Relaxed structures: P4/nmm ZrSiS(001) on R-3m Ge4As2Te7(0001)

6 cells of ZrSiS(001) on 5 of Ge4As2Te7(0001), with [010] along [10-10]; the film is strained by +1.2% and −2.6% in the plane and +0.8% along its normal. The learned potential PET-MAD placed the film on the substrate, for up to three pairs of terminations. DFT then relaxed up to 6 Å on each side of the interface, with the rest of the substrate held and the rest of the film rigid, and the same atoms of each slab alone.

The interface (10 As, 20 Ge, 24 S, 24 Si, 35 Te and 24 Zr atoms), relaxed in r2SCAN+rVV10:
137
Lattice="0 7.1746 0 -10.3557 -3.5873 0 0 0 51.2" pbc="T T F"
Te -10.354 -3.586 6.55
Te -8.283 0.001 6.55
Te -4.141 0.001 6.55
Te -6.212 3.588 6.55
Te -2.07 3.588 6.55
As -6.213 -1.196 8.086
As -8.284 2.392 8.086
As -4.141 2.392 8.086
As 0.001 2.392 8.086
As -2.07 5.979 8.086
Te -8.28 -2.39 9.922
Te -10.351 1.198 9.922
Te -6.209 1.198 9.922
Te -2.067 1.198 9.922
Te -4.138 4.785 9.922
Ge -8.285 0 11.587
Ge -4.142 0 11.587
Ge 0 0 11.587
Ge -6.213 3.587 11.587
Ge -2.071 3.587 11.587
Te -6.213 -1.196 13.383
Te -8.285 2.392 13.383
Te -4.142 2.392 13.383
Te 0 2.392 13.383
Te -2.071 5.979 13.383
Ge -8.285 -2.391 15.095
Ge -6.213 1.196 15.095
Ge -2.071 1.196 15.095
Ge -4.142 4.783 15.095
Ge 0 4.783 15.095
Te -8.285 0 16.856
Te -4.142 0 16.856
Te 0 0 16.856
Te -6.213 3.587 16.856
Te -2.071 3.587 16.856
Ge -6.213 -1.196 18.616
Ge -8.285 2.392 18.616
Ge -4.142 2.392 18.616
Ge 0 2.392 18.616
Ge -2.071 5.979 18.616
Te -8.285 -2.391 20.329
Te -6.213 1.196 20.329
Te -2.071 1.196 20.329
Te -4.142 4.783 20.329
Te 0 4.783 20.329
Ge -8.285 0 22.125
Ge -4.142 0 22.125
Ge 0 0 22.125
Ge -6.213 3.587 22.125
Ge -2.071 3.587 22.125
Te -6.215 -1.219 23.819
Te -8.288 2.4 23.782
Te -4.148 2.381 23.798
Te -0.001 2.364 23.827
Te -2.069 5.977 23.788
As -8.302 -2.329 25.635
As -2.038 1.252 25.648
As -6.188 1.238 25.677
As -4.19 4.834 25.657
As -0.018 4.821 25.683
Te -8.299 0.009 27.187
Te -4.205 -0.01 27.181
Te -6.16 3.573 27.166
Te -2.018 3.585 27.187
Te -0.028 7.16 27.156
S -6.691 -1.808 30.25
S -3.237 1.778 30.247
S -3.236 5.364 30.247
S -10.14 -1.808 30.252
S -10.139 1.774 30.254
S -6.692 1.775 30.252
Zr -8.416 -0.016 31.212
Zr -4.966 -0.016 31.212
Zr -1.513 -0.016 31.22
Zr -8.415 3.571 31.224
Zr -4.961 3.572 31.216
Zr -1.509 3.572 31.211
Si -8.415 -1.808 33.382
Si -10.141 -0.016 33.397
Si -6.689 -0.016 33.397
Si -3.238 -0.015 33.398
Si -8.415 1.776 33.383
Si -4.963 1.777 33.381
Si -1.512 1.779 33.381
Si -10.142 3.572 33.4
Si -6.689 3.572 33.399
Si -3.237 3.572 33.397
Si -4.963 5.366 33.38
Si -1.512 5.364 33.381
Zr -10.141 -1.809 35.58
Zr -6.689 -1.809 35.58
Zr -10.141 1.778 35.58
Zr -6.689 1.778 35.58
Zr -3.237 1.778 35.58
Zr -3.237 5.365 35.58
S -8.415 -0.016 36.478
S -4.963 -0.016 36.478
S -1.512 -0.016 36.478
S -8.415 3.572 36.478
S -4.963 3.572 36.478
S -1.512 3.572 36.478
S -10.141 -1.809 38.482
S -6.689 -1.809 38.482
S -10.141 1.778 38.482
S -6.689 1.778 38.482
S -3.237 1.778 38.482
S -3.237 5.366 38.482
Zr -8.415 -0.015 39.38
Zr -4.963 -0.015 39.38
Zr -1.511 -0.015 39.38
Zr -8.415 3.572 39.38
Zr -4.963 3.572 39.38
Zr -1.511 3.572 39.38
Si -8.416 -1.809 41.537
Si -8.416 1.778 41.537
Si -4.964 1.778 41.537
Si -1.512 1.778 41.537
Si -4.964 5.366 41.537
Si -1.512 5.366 41.537
Si -10.143 -0.015 41.554
Si -6.692 -0.015 41.554
Si -3.24 -0.015 41.554
Si -10.143 3.572 41.554
Si -6.692 3.572 41.554
Si -3.24 3.572 41.554
Zr -10.142 -1.808 43.712
Zr -6.69 -1.808 43.712
Zr -10.142 1.78 43.712
Zr -6.69 1.78 43.712
Zr -3.238 1.78 43.712
Zr -3.238 5.367 43.712
S -8.417 -0.014 44.679
S -4.965 -0.014 44.679
S -1.513 -0.014 44.679
S -8.417 3.574 44.679
S -4.965 3.574 44.679
S -1.513 3.574 44.679

The strained slab of P4/nmm ZrSiS(001) alone (24 S, 24 Si and 24 Zr atoms), relaxed in r2SCAN+rVV10:
72
Lattice="0 7.1746 0 -10.3557 -3.5873 0 0 0 28" pbc="T T F"
S -10.14 -1.809 6.767
S -6.688 -1.809 6.767
S -10.14 1.779 6.767
S -6.688 1.779 6.767
S -3.236 1.779 6.766
S -3.236 5.366 6.766
Zr -8.414 -0.015 7.748
Zr -4.962 -0.015 7.747
Zr -1.51 -0.015 7.747
Zr -8.414 3.572 7.747
Zr -4.962 3.572 7.747
Zr -1.51 3.572 7.747
Si -8.414 -1.809 9.912
Si -10.14 -0.015 9.928
Si -6.688 -0.015 9.928
Si -3.237 -0.015 9.928
Si -8.414 1.779 9.912
Si -4.962 1.779 9.912
Si -1.51 1.778 9.912
Si -10.14 3.572 9.928
Si -6.689 3.572 9.928
Si -3.237 3.572 9.928
Si -4.962 5.366 9.912
Si -1.511 5.366 9.912
Zr -10.14 -1.809 12.106
Zr -6.688 -1.809 12.106
Zr -10.14 1.779 12.106
Zr -6.688 1.779 12.106
Zr -3.236 1.779 12.106
Zr -3.236 5.366 12.106
S -8.414 -0.015 13.004
S -4.962 -0.015 13.004
S -1.51 -0.015 13.004
S -8.414 3.572 13.004
S -4.962 3.572 13.004
S -1.51 3.572 13.004
S -10.14 -1.808 15.007
S -6.688 -1.808 15.007
S -10.14 1.779 15.007
S -6.688 1.779 15.007
S -3.236 1.779 15.007
S -3.236 5.366 15.007
Zr -8.414 -0.015 15.905
Zr -4.962 -0.015 15.905
Zr -1.51 -0.015 15.905
Zr -8.414 3.573 15.905
Zr -4.962 3.573 15.905
Zr -1.51 3.573 15.905
Si -8.415 -1.808 18.063
Si -10.142 -0.014 18.08
Si -6.691 -0.014 18.08
Si -3.239 -0.014 18.08
Si -8.415 1.779 18.063
Si -4.963 1.779 18.063
Si -1.511 1.779 18.063
Si -10.142 3.573 18.08
Si -6.691 3.573 18.08
Si -3.239 3.573 18.08
Si -4.963 5.366 18.063
Si -1.511 5.366 18.063
Zr -10.141 -1.807 20.238
Zr -6.689 -1.807 20.238
Zr -10.141 1.78 20.238
Zr -6.689 1.78 20.238
Zr -3.237 1.78 20.238
Zr -3.237 5.368 20.238
S -8.416 -0.013 21.204
S -4.964 -0.013 21.204
S -1.512 -0.013 21.204
S -8.416 3.574 21.204
S -4.964 3.574 21.204
S -1.512 3.574 21.204
